Relaxed structures from a DFT study of Si in place of Zr at the 180° domain wall on (100) in polar orthorhombic (Pca21) ZrO2

They can include metastable forms and reference structures, such as a clean host or a free molecule. Learned potentials proposed many of the starting structures, and made any amorphous part.

The defect with the wall at one place (O128SiZr63), relaxed in r2SCAN+rVV10:
192
Lattice="5.0826 5.0604 0 -5.0826 5.0604 0 0.0006 -0.3005 42.2086" pbc="T T T"
O -1.32 3.906 0.134
O 3.763 3.906 0.135
O -3.894 6.162 0.478
O 1.19 6.162 0.478
Zr -0.224 2.45 1.165
Zr -0.224 7.511 1.165
Zr -2.727 4.812 1.465
Zr 2.356 4.812 1.465
O -1.072 5.911 2.122
O 4.011 5.911 2.122
O 1.086 3.44 2.489
O 1.086 8.5 2.488
O -1.465 3.469 2.761
O -1.465 8.529 2.761
O -3.543 5.847 3.197
O 1.539 5.847 3.197
Zr -0.204 4.81 3.801
Zr -0.204 9.87 3.801
Zr 2.352 2.42 4.105
Zr 2.352 7.48 4.105
O -0.948 1.41 4.702
O -0.948 6.47 4.702
O 1.092 3.787 5.143
O 1.092 8.847 5.143
O -1.448 3.789 5.391
O 3.635 3.789 5.391
O -3.468 6.464 5.864
O 1.615 6.464 5.863
Zr -0.187 2.421 6.439
Zr -0.186 7.481 6.439
Zr -2.721 4.789 6.75
Zr 2.361 4.789 6.75
O -0.909 5.792 7.318
O 4.173 5.792 7.318
O 1.11 3.411 7.793
O 1.11 8.471 7.793
O -1.433 3.412 8.028
O -1.433 8.472 8.029
O -3.449 5.787 8.509
O 1.634 5.786 8.509
Zr -0.167 4.766 9.079
Zr -0.167 9.827 9.079
Zr 2.374 2.404 9.39
Zr 2.374 7.464 9.39
O -0.908 1.379 9.962
O -0.909 6.44 9.962
O 1.117 3.761 10.432
O 1.117 8.821 10.431
O -1.42 3.754 10.681
O 3.663 3.754 10.681
O -3.455 6.432 11.125
O 1.628 6.431 11.126
Zr -0.157 2.376 11.723
Zr -0.157 7.436 11.723
Zr -2.705 4.768 12.028
Zr 2.378 4.768 12.029
O -0.95 5.792 12.633
O 4.132 5.793 12.633
O 1.134 3.399 13.059
O 1.134 8.46 13.056
O -1.401 3.381 13.336
O -1.401 8.441 13.337
O -3.556 5.836 13.706
O 1.525 5.836 13.707
Zr -0.115 4.724 14.369
Zr -0.114 9.785 14.369
Zr 2.397 2.357 14.662
Zr 2.397 7.417 14.66
O -1.28 6.063 15.352
O 3.8 6.061 15.352
O -3.788 3.796 15.684
O 1.295 3.798 15.69
O -1.227 3.581 15.974
O -1.227 8.643 15.976
O 1.356 1.319 16.306
O 1.36 6.379 16.309
Zr -2.328 5.021 17.006
Zr 2.757 5.022 17.008
Zr 0.187 2.654 17.294
Zr 0.185 7.712 17.295
O -1.44 1.531 17.959
O -1.451 6.596 17.959
O -3.615 3.996 18.309
O 1.472 3.995 18.323
O -1.063 3.974 18.611
O 4.018 3.968 18.617
O 1.037 1.581 19.018
O 1.032 6.634 19.017
Zr -2.311 2.607 19.64
Zr -2.308 7.666 19.644
Zr -4.862 5.016 19.941
Zr 0.231 5.001 19.939
O 3.529 6.015 20.55
O -1.523 6.028 20.553
O -3.603 3.633 20.938
O 1.489 3.63 20.979
O -1.05 3.617 21.246
O -1.054 8.695 21.261
O 1.004 0.964 21.685
O 1.008 6.005 21.694
Zr -2.311 4.967 22.279
Zr 2.77 4.97 22.3
Zr 0.249 2.625 22.595
Zr 0.218 7.652 22.569
O -1.506 1.547 23.19
O -1.554 6.627 23.187
O -3.601 3.929 23.532
O 1.503 3.958 23.64
O 4.032 3.913 23.942
O -1.033 3.964 23.9
O 1.005 1.575 24.348
O 1.011 6.628 24.338
Zr -2.282 2.56 24.92
Zr -2.302 7.609 24.957
Zr -4.836 4.949 25.206
Zr 0.228 5.022 25.267
O -1.571 5.942 25.815
O 3.507 5.891 25.874
O -3.403 3.819 26.029
O 1.57 3.704 26.287
O -1.008 3.567 26.535
O -0.801 8.495 26.751
O 1.004 0.997 26.936
O 0.896 6.223 27.039
Zr -2.426 4.906 27.528
Zr 2.817 4.855 27.6
Zr 0.152 2.541 27.866
Si 0.092 7.378 27.969
O -1.424 6.645 28.404
O -1.529 1.477 28.507
O 1.22 8.635 28.554
O 1.336 3.893 28.91
O -1.294 3.936 29.158
O 3.834 3.966 29.241
O 1.086 1.348 29.523
O 0.785 6.561 29.553
Zr -2.528 2.509 30.116
Zr 2.695 2.536 30.195
Zr 0.046 -0.107 30.48
Zr 0.075 4.883 30.493
O -1.654 5.946 31.098
O 3.38 5.963 31.085
O -3.743 3.591 31.436
O 1.354 3.517 31.526
O -1.197 3.538 31.773
O -1.186 8.616 31.806
O 0.826 0.867 32.243
O 0.865 5.932 32.212
Zr -2.459 4.893 32.801
Zr 2.632 4.898 32.829
Zr 0.084 2.534 33.127
Zr 0.079 7.572 33.125
O -1.7 1.5 33.708
O -1.702 6.558 33.699
O -3.735 3.868 34.14
O 1.35 3.888 34.174
O -1.197 3.884 34.414
O 3.89 3.874 34.424
O 0.841 1.498 34.882
O 0.834 6.554 34.875
Zr -2.445 2.506 35.456
Zr 2.639 2.505 35.463
Zr -4.982 4.879 35.762
Zr 0.102 4.872 35.768
O -1.69 5.896 36.345
O 3.392 5.896 36.343
O -3.721 3.512 36.798
O 1.363 3.507 36.812
O -1.177 3.51 37.063
O -1.177 8.573 37.067
O 0.868 0.828 37.498
O 0.872 5.892 37.495
Zr -2.437 4.876 38.103
Zr 2.647 4.876 38.105
Zr 0.12 2.484 38.406
Zr 0.118 7.544 38.403
O -1.619 1.447 39.007
O -1.62 6.507 39.006
O -3.702 3.823 39.437
O 1.381 3.825 39.442
O -1.171 3.855 39.716
O 3.912 3.854 39.718
O 0.992 1.38 40.077
O 0.991 6.441 40.077
Zr -2.441 2.483 40.743
Zr 2.642 2.483 40.744
Zr -4.943 4.845 41.042
Zr 0.14 4.845 41.042
O -1.27 1.135 41.723
O -1.27 6.195 41.723
O 1.235 3.389 42.07
O 1.235 8.45 42.068

The defect with the wall at one place (O128SiZr63), relaxed in r2SCAN+rVV10:
192
Lattice="5.0826 5.0604 0 -5.0826 5.0604 0 0.0006 -0.3005 42.2086" pbc="T T T"
O -1.279 3.83 0.143
O 3.803 3.828 0.148
O -3.865 6.093 0.473
O 1.217 6.093 0.475
Zr -0.179 2.387 1.168
Zr -0.18 7.444 1.168
Zr -2.689 4.76 1.452
Zr 2.394 4.759 1.455
O -1.064 5.879 2.14
O 4.024 5.878 2.143
O 1.123 3.401 2.478
O 1.12 8.464 2.48
O -1.428 3.429 2.778
O -1.426 8.498 2.791
O -3.544 5.821 3.176
O 1.538 5.822 3.174
Zr -0.18 4.78 3.808
Zr -0.176 9.841 3.808
Zr 2.372 2.382 4.096
Zr 2.358 7.446 4.084
O -0.996 1.33 4.748
O -0.967 6.41 4.737
O 1.11 3.744 5.123
O 1.102 8.797 5.126
O -1.44 3.745 5.412
O 3.651 3.729 5.458
O -3.533 6.397 5.798
O 1.566 6.414 5.819
Zr -0.183 2.375 6.431
Zr -0.17 7.429 6.477
Zr -2.749 4.772 6.724
Zr 2.385 4.81 6.748
O -1.043 5.813 7.369
O 4.08 5.838 7.405
O 1.115 3.444 7.753
O 1.093 8.517 7.771
O -1.433 3.369 8.04
O -1.418 8.505 8.139
O -3.629 5.923 8.391
O 1.436 5.909 8.4
Zr -0.146 4.697 9.024
Zr -0.148 9.856 9.158
Zr 2.332 2.405 9.351
Zr 2.325 7.478 9.4
O -1.132 6.23 9.992
O 3.63 6.012 10.173
O -3.741 3.978 10.301
O 1.298 3.897 10.37
O -1.304 3.642 10.658
O -1.157 8.456 10.908
O 1.421 1.407 10.997
O 1.161 6.609 11.082
Si -0.414 7.013 11.299
Zr -0.022 2.585 11.841
Zr -2.771 4.828 12.012
Zr 2.56 4.995 12.002
O -1.011 6.159 12.534
O -0.941 1.036 12.668
O 1.145 3.699 13.018
O 1.139 8.724 13.136
O -1.386 3.736 13.313
O 3.549 3.862 13.463
O 1.663 6.047 13.69
O -3.5 6.117 13.652
Zr -0.093 5.08 14.332
Zr 4.951 5.003 14.385
Zr 2.406 2.65 14.642
Zr -2.706 2.671 14.634
O -0.894 1.652 15.229
O -0.876 6.723 15.191
O -3.939 4.028 15.747
O 1.136 4.03 15.672
O -1.406 4.043 15.932
O 3.686 4 16.013
O 1.656 1.638 16.405
O 1.641 6.687 16.384
Zr -0.157 2.665 16.958
Zr -0.141 7.718 17.007
Zr -2.691 5.021 17.299
Zr 2.4 5.027 17.298
O -0.88 0.987 17.867
O -0.883 6.035 17.854
O 1.132 3.663 18.337
O 1.13 8.716 18.365
O -1.413 3.66 18.573
O 3.674 3.667 18.604
O -3.416 6.036 19.07
O 1.659 6.044 19.061
Zr -0.152 5.028 19.615
Zr 4.931 5.038 19.626
Zr -2.695 2.668 19.941
Zr 2.388 2.665 19.938
O -0.882 1.659 20.505
O -0.878 6.715 20.499
O -3.957 4.037 20.997
O 1.125 4.036 20.987
O -1.415 4.036 21.216
O 3.668 4.033 21.226
O 1.657 1.662 21.707
O 1.658 6.721 21.704
Zr -0.155 2.67 22.263
Zr -0.155 7.728 22.262
Zr -2.703 5.031 22.575
Zr 2.382 5.031 22.575
O -0.898 0.994 23.152
O -0.898 6.053 23.151
O 1.12 3.671 23.625
O 1.119 8.73 23.627
O -1.419 3.674 23.869
O 3.663 3.675 23.873
O -3.453 6.053 24.319
O 1.629 6.054 24.319
Zr -0.159 -0.011 24.907
Zr -0.159 5.05 24.906
Zr -2.712 2.66 25.212
Zr 2.371 2.659 25.212
O -0.962 1.628 25.822
O -0.961 6.689 25.822
O -3.965 4.015 26.253
O 1.118 4.015 26.252
O -1.416 4.039 26.524
O 3.667 4.039 26.525
O 1.513 1.578 26.897
O 1.513 6.639 26.897
Zr -0.139 2.68 27.548
Zr -0.139 7.74 27.549
Zr -2.714 5.045 27.845
Zr 2.368 5.045 27.845
O -1.306 1.338 28.542
O -1.306 6.398 28.542
O -3.815 3.599 28.88
O 1.268 3.599 28.879
O -1.258 3.815 29.155
O 3.825 3.815 29.155
O -3.76 6.073 29.497
O 1.322 6.073 29.497
Zr -2.357 2.369 30.18
Zr -2.357 7.429 30.181
Zr -4.934 4.734 30.475
Zr 0.149 4.734 30.475
O -1.495 5.843 31.146
O 3.588 5.843 31.146
O 1.426 3.377 31.507
O 1.426 8.438 31.507
O -1.108 3.402 31.786
O -1.108 8.463 31.786
O -4.104 5.788 32.211
O 0.979 5.788 32.211
Zr -2.361 4.758 32.815
Zr 2.722 4.758 32.815
Zr 0.171 2.363 33.116
Zr 0.171 7.423 33.116
O -1.605 6.411 33.729
O 3.478 6.411 33.729
O -3.654 3.736 34.157
O 1.429 3.736 34.157
O -1.112 3.74 34.418
O 3.971 3.74 34.418
O 0.927 1.354 34.873
O 0.927 6.414 34.873
Zr -2.37 2.382 35.456
Zr -2.37 7.442 35.456
Zr -4.911 4.746 35.758
Zr 0.171 4.747 35.758
O -1.614 5.776 36.355
O 3.468 5.776 36.355
O -3.655 3.39 36.804
O 1.428 3.39 36.804
O -1.115 3.391 37.066
O -1.115 8.452 37.067
O 0.935 0.717 37.498
O 0.934 5.777 37.499
Zr -2.374 4.765 38.098
Zr 2.708 4.765 38.098
Zr 0.176 2.37 38.398
Zr 0.176 7.431 38.399
O -1.564 1.336 39.02
O -1.565 6.396 39.02
O -3.656 3.725 39.434
O 1.427 3.725 39.434
O -1.123 3.75 39.718
O 3.959 3.749 39.721
O 1.038 1.288 40.083
O 1.039 6.348 40.083
Zr -2.398 2.393 40.741
Zr 2.683 2.393 40.742
Zr -4.908 4.762 41.032
Zr 0.175 4.761 41.03
O -1.235 1.05 41.738
O -1.234 6.111 41.737
O 1.278 3.321 42.062
O 1.278 8.38 42.062

The defect with the wall at one place (O128SiZr63), relaxed in r2SCAN+rVV10:
192
Lattice="5.0826 5.0604 0 -5.0826 5.0604 0 0.0006 -0.3005 42.2086" pbc="T T T"
O -1.286 3.853 0.137
O 3.797 3.853 0.137
O -3.863 6.11 0.477
O 1.22 6.11 0.477
Zr -0.185 2.406 1.166
Zr -0.185 7.467 1.166
Zr -2.69 4.771 1.464
Zr 2.393 4.771 1.464
O -1.042 5.877 2.127
O 4.041 5.877 2.127
O 1.115 3.412 2.491
O 1.115 8.472 2.491
O -1.434 3.438 2.775
O -1.434 8.499 2.775
O -3.512 5.822 3.206
O 1.571 5.822 3.206
Zr -0.176 4.789 3.809
Zr -0.176 9.849 3.809
Zr 2.379 2.397 4.117
Zr 2.379 7.457 4.117
O -0.918 1.391 4.716
O -0.918 6.452 4.715
O 1.118 3.77 5.155
O 1.118 8.83 5.155
O -1.424 3.775 5.411
O 3.658 3.775 5.412
O -3.441 6.452 5.885
O 1.642 6.452 5.886
Zr -0.159 2.416 6.456
Zr -0.159 7.476 6.456
Zr -2.694 4.779 6.772
Zr 2.389 4.779 6.772
O -0.881 5.787 7.338
O 4.201 5.788 7.338
O 1.13 3.413 7.818
O 1.13 8.474 7.818
O -1.412 3.412 8.055
O -1.411 8.473 8.056
O -3.416 5.789 8.544
O 1.667 5.789 8.545
Zr -0.146 4.778 9.102
Zr -0.146 9.839 9.103
Zr 2.397 2.413 9.423
Zr 2.397 7.473 9.422
O -0.87 1.403 9.985
O -0.869 6.465 9.983
O 1.138 3.781 10.468
O 1.138 8.84 10.467
O -1.401 3.778 10.705
O 3.681 3.778 10.71
O -3.412 6.463 11.187
O 1.671 6.463 11.19
Zr -0.136 2.415 11.752
Zr -0.136 7.473 11.754
Zr -2.679 4.782 12.069
Zr 2.404 4.784 12.072
O -0.878 5.8 12.643
O 4.203 5.806 12.649
O 1.148 3.416 13.109
O 1.149 8.475 13.106
O -1.39 3.416 13.369
O -1.387 8.485 13.373
O -3.433 5.805 13.81
O 1.654 5.799 13.823
Zr -0.128 4.776 14.413
Zr -0.123 9.843 14.407
Zr 2.403 2.41 14.714
Zr 2.407 7.463 14.715
O -0.92 6.415 15.332
O -0.932 1.337 15.357
O 1.157 3.767 15.743
O 1.157 8.823 15.731
O -1.373 3.75 16.038
O 3.703 3.755 16.067
O -3.489 6.419 16.39
O 1.594 6.426 16.431
Zr -0.116 2.376 17.088
Zr -0.125 7.45 17.082
Zr -2.685 4.792 17.336
Zr 2.408 4.807 17.367
O -1.088 5.962 18.096
O 3.968 5.982 18.151
O 1.143 8.529 18.343
O 1.152 3.472 18.364
O -1.377 3.489 18.674
O -1.371 8.569 18.756
O -3.694 5.956 18.876
O 1.412 5.916 18.976
Zr -0.082 4.771 19.766
Zr -0.033 9.844 19.821
Zr -2.614 7.365 19.886
Zr 2.471 7.375 19.893
O -1.508 5.87 20.719
O -3.571 3.837 20.819
O 3.599 5.891 20.877
O 1.44 3.772 20.969
O -1.171 3.473 21.261
O 1.17 1.163 21.371
O -0.983 8.395 21.463
O 1.041 6.419 21.57
Zr -2.523 4.884 22.327
Zr -0.001 2.36 22.421
Si -0.001 7.415 22.421
Zr 2.521 4.884 22.515
O -1.044 6.42 23.271
O 0.981 8.395 23.378
O -1.173 1.163 23.472
O 1.169 3.472 23.58
O -1.442 3.771 23.873
O 3.569 3.837 24.023
O -3.602 5.89 23.965
O 1.504 5.869 24.123
Zr -2.471 7.373 24.948
Zr -2.47 2.303 24.956
Zr 0.032 9.842 25.022
Zr 0.08 4.768 25.077
O -1.414 5.914 25.866
O 3.692 5.954 25.966
O 1.369 8.566 26.085
O 1.375 3.486 26.168
O -1.155 3.47 26.479
O -1.145 8.526 26.499
O 1.112 0.917 26.692
O 1.086 5.958 26.747
Zr -2.411 4.804 27.476
Zr 2.682 4.789 27.507
Zr 0.114 2.372 27.754
Zr 0.122 7.447 27.76
O -1.595 6.421 28.412
O 3.489 6.414 28.454
O 1.371 3.746 28.803
O -3.706 3.752 28.774
O -1.161 3.763 29.102
O 3.922 3.759 29.114
O 0.932 1.332 29.483
O 0.92 6.41 29.509
Zr -2.407 2.406 30.13
Zr -2.41 7.46 30.129
Zr -4.962 4.779 30.435
Zr 0.125 4.773 30.429
O -1.653 5.799 31.022
O 3.434 5.805 31.035
O 1.387 3.414 31.471
O 1.384 8.483 31.467
O -1.152 3.415 31.738
O -1.153 8.474 31.741
O 0.883 0.745 32.19
O 0.88 5.8 32.195
Zr -2.407 4.782 32.773
Zr 2.675 4.78 32.776
Zr 0.133 2.41 33.091
Zr 0.133 7.468 33.088
O -1.665 6.454 33.659
O 3.418 6.453 33.663
O -3.685 3.773 34.129
O 1.397 3.773 34.133
O -1.143 3.774 34.383
O 3.939 3.773 34.384
O 0.88 1.394 34.85
O 0.879 6.456 34.852
Zr -2.401 2.409 35.425
Zr -2.401 7.469 35.426
Zr -4.937 4.774 35.738
Zr 0.146 4.775 35.738
O -1.648 5.801 36.315
O 3.435 5.802 36.316
O -3.672 3.417 36.78
O 1.411 3.416 36.781
O -1.131 3.421 37.044
O -1.131 8.482 37.044
O 0.909 0.741 37.478
O 0.909 5.801 37.478
Zr -2.392 4.793 38.08
Zr 2.691 4.793 38.081
Zr 0.163 2.4 38.386
Zr 0.163 7.46 38.386
O -1.581 1.366 38.993
O -1.581 6.427 38.992
O -3.662 3.75 39.42
O 1.421 3.75 39.42
O -1.128 3.777 39.707
O 3.954 3.777 39.707
O 1.031 1.31 40.069
O 1.031 6.371 40.069
Zr -2.405 2.418 40.732
Zr 2.678 2.418 40.732
Zr -4.911 4.783 41.031
Zr 0.172 4.783 41.031
O -1.231 1.08 41.72
O -1.231 6.14 41.719
O 1.273 3.336 42.06
O 1.273 8.396 42.06

The defect with the wall at one place (O128SiZr63), relaxed in r2SCAN+rVV10:
192
Lattice="5.0826 5.0604 0 -5.0826 5.0604 0 0.0006 -0.3005 42.2086" pbc="T T T"
O -1.275 3.902 0.139
O 3.808 3.901 0.139
O -3.849 6.16 0.483
O 1.233 6.16 0.483
Zr -0.175 2.454 1.164
Zr -0.175 7.515 1.164
Zr -2.681 4.818 1.462
Zr 2.402 4.818 1.462
O -1.032 5.923 2.126
O 4.051 5.923 2.126
O 1.122 3.462 2.496
O 1.122 8.523 2.496
O -1.427 3.483 2.766
O -1.427 8.543 2.766
O -3.503 5.87 3.204
O 1.579 5.87 3.204
Zr -0.175 4.843 3.797
Zr -0.175 9.903 3.797
Zr 2.378 2.453 4.105
Zr 2.378 7.513 4.104
O -0.916 1.449 4.704
O -0.915 6.509 4.704
O 1.115 3.826 5.152
O 1.115 8.886 5.152
O -1.428 3.834 5.391
O 3.654 3.834 5.392
O -3.442 6.512 5.875
O 1.641 6.512 5.876
Zr -0.168 2.47 6.434
Zr -0.168 7.531 6.435
Zr -2.705 4.831 6.748
Zr 2.378 4.831 6.749
O -0.888 5.838 7.314
O 4.195 5.838 7.314
O 1.116 3.467 7.806
O 1.116 8.528 7.806
O -1.426 3.463 8.023
O -1.426 8.524 8.024
O -3.423 5.839 8.526
O 1.659 5.839 8.526
Zr -0.166 4.836 9.069
Zr 4.917 4.837 9.07
Zr 2.376 2.474 9.39
Zr 2.376 7.534 9.39
O -0.881 1.47 9.947
O -0.88 6.532 9.945
O 1.114 3.844 10.447
O 1.114 8.903 10.447
O -1.427 3.845 10.659
O 3.655 3.843 10.663
O -3.423 6.533 11.163
O 1.659 6.533 11.165
Zr -0.165 2.476 11.708
Zr -0.165 7.534 11.707
Zr -2.708 4.84 12.026
Zr 2.374 4.838 12.029
O -0.89 5.847 12.586
O 4.196 5.847 12.589
O 1.115 3.469 13.082
O 1.112 8.532 13.08
O -1.426 3.469 13.302
O -1.424 8.537 13.313
O -3.437 5.846 13.791
O 1.645 5.846 13.791
Zr -0.167 4.84 14.353
Zr 4.919 4.839 14.351
Zr 2.373 2.478 14.668
Zr 2.36 7.54 14.654
O -0.931 1.439 15.25
O -0.905 6.517 15.243
O 1.112 3.843 15.711
O 1.103 8.894 15.709
O -1.436 3.834 15.948
O 3.655 3.821 15.993
O -3.488 6.505 16.381
O 1.615 6.522 16.403
Zr -0.176 2.454 16.976
Zr -0.161 7.511 17.022
Zr -2.746 4.847 17.287
Zr 2.385 4.881 17.313
O -0.979 0.847 17.945
O -1.015 5.883 17.91
O 1.113 3.508 18.321
O 1.095 8.581 18.336
O -1.431 3.447 18.591
O 3.668 3.52 18.686
O -3.606 5.983 18.945
O 1.452 5.968 18.963
Zr -0.14 4.77 19.586
Zr 4.95 4.871 19.712
Zr 2.334 2.482 19.901
Zr 2.334 7.545 19.955
O -1.147 6.292 20.561
O 3.63 6.071 20.731
O -3.73 4.042 20.852
O 1.305 3.967 20.923
O -1.294 3.703 21.224
O 1.389 1.462 21.517
O -1.154 8.531 21.462
O 1.15 6.673 21.622
Si -0.418 7.088 21.857
Zr -0.004 2.65 22.409
Zr 2.561 5.075 22.55
Zr -2.761 4.906 22.553
O -1.029 6.268 23.109
O -0.995 1.16 23.258
O 1.156 3.79 23.558
O -3.938 3.754 23.664
O -1.377 3.845 23.902
O 3.557 3.965 24.045
O -3.564 6.235 24.133
O 1.623 6.14 24.197
Zr -0.072 5.181 24.913
Zr -0.118 0.047 24.957
Zr -2.71 2.728 25.16
Zr 2.4 2.71 25.17
O -1.008 1.672 25.847
O -0.99 6.743 25.795
O 1.139 4.045 26.196
O -3.935 4.042 26.263
O -1.388 4.109 26.54
O 3.705 4.07 26.609
O 1.47 1.579 26.822
O 1.45 6.627 26.806
Zr -0.141 2.731 27.528
Zr -0.12 7.779 27.578
Zr -2.712 5.097 27.829
Zr 2.381 5.105 27.822
O -1.336 1.414 28.533
O -1.337 6.467 28.524
O 1.278 3.665 28.846
O -3.803 3.657 28.874
O -1.25 3.874 29.163
O 3.836 3.868 29.194
O 1.3 1.083 29.474
O 1.296 6.155 29.465
Zr -2.36 2.432 30.18
Zr -2.369 7.489 30.182
Zr -4.932 4.799 30.478
Zr 0.151 4.801 30.462
O -1.493 5.908 31.136
O 3.587 5.91 31.142
O -3.656 3.448 31.506
O 1.423 3.451 31.495
O -1.107 3.471 31.789
O -1.111 8.531 31.803
O 0.99 0.806 32.205
O 0.984 5.863 32.199
Zr -2.356 4.827 32.814
Zr 2.722 4.829 32.816
Zr 0.173 2.433 33.115
Zr 0.174 7.493 33.116
O -1.596 1.418 33.73
O -1.596 6.476 33.73
O -3.649 3.806 34.156
O 1.432 3.803 34.153
O -1.107 3.808 34.421
O 3.975 3.808 34.426
O 0.933 1.423 34.873
O 0.937 6.48 34.871
Zr -2.364 2.451 35.457
Zr -2.365 7.51 35.457
Zr -4.905 4.816 35.759
Zr 0.177 4.816 35.759
O -1.606 5.846 36.356
O 3.476 5.847 36.357
O -3.647 3.46 36.806
O 1.436 3.461 36.804
O -1.107 3.462 37.068
O -1.107 8.522 37.07
O 0.943 0.787 37.5
O 0.942 5.848 37.5
Zr -2.365 4.837 38.1
Zr 2.717 4.837 38.099
Zr 0.185 2.442 38.401
Zr 0.185 7.502 38.401
O -1.557 1.41 39.02
O -1.557 6.47 39.02
O -3.645 3.796 39.439
O 1.438 3.796 39.438
O -1.111 3.823 39.719
O 3.971 3.823 39.72
O 1.049 1.358 40.086
O 1.049 6.418 40.086
Zr -2.388 2.465 40.741
Zr 2.694 2.465 40.741
Zr -4.896 4.83 41.036
Zr 0.186 4.83 41.036
O -1.218 1.125 41.734
O -1.218 6.186 41.733
O 1.284 3.384 42.072
O 1.284 8.444 42.072
